Relaxed surfaces of Sr3Ru8O18 (C2/m)

Miller indices refer to the conventional cell with roughly a = 5.2 Å, b = 9.0 Å, c = 17.4 Å, beta = 101.4°. A slab's termination, or an adsorbate's site, needn't be the most stable one. Unless it was free, the lattice is the bulk crystal's, which may come from another functional.

A (001) slab (18 O, 8 Ru and 3 Sr atoms, net moment 8.2 μB), relaxed in r2SCAN with the first 10 atoms held:
29
Lattice="5.2076 0 0 2.6038 4.4623 0 0 0 30.5775" pbc="T T F"
Sr 5.198 0 12.838
O 4.255 1.531 14.718
O 6.859 2.931 14.718
O 1.721 0 14.792
Ru 3.477 0 15.833
Ru 5.971 1.473 15.831
Ru 3.368 2.989 15.831
O 2.512 1.465 16.899
O 5.115 2.997 16.899
O 5.171 0 17.014
Sr 0.004 0.002 8.698
O 4.035 2.02 8.917
O 6.618 2.457 8.915
O 4.946 4.456 8.915
Ru 2.599 1.494 10.119
Ru 5.205 2.975 10.143
O 6.072 1.516 11.116
O 3.505 2.972 11.115
O 6.056 4.444 11.113
Sr 1.754 0.002 18.802
O 3.465 0.006 20.645
O 0.883 1.483 20.646
O 3.486 2.989 20.647
Ru 5.19 0.005 21.771
Ru 2.612 1.506 21.775
Ru 5.216 2.967 21.775
O 1.727 0.005 22.759
O 4.334 1.494 22.794
O 6.938 2.979 22.795
